Relaxed surfaces of PtTe (R-3m)

Miller indices refer to the conventional cell with roughly a = 4.0 Å, c = 20.3 Å. A slab's termination, or an adsorbate's site, needn't be the most stable one. Unless it was free, the lattice is the bulk crystal's, which may come from another functional.

A (0001) slab (4 Pt and 4 Te atoms), relaxed in r2SCAN+D4:
8
Lattice="3.9679 0 0 -1.984 3.4363 0 0 0 24.9641" pbc="T T F"
Te 0 0 7.136
Pt 0 2.291 8.371
Pt 1.984 1.145 9.853
Te 0 0 11.103
Te 0 2.291 13.861
Pt 1.984 1.145 15.111
Pt 0 0 16.593
Te 0 2.291 17.828
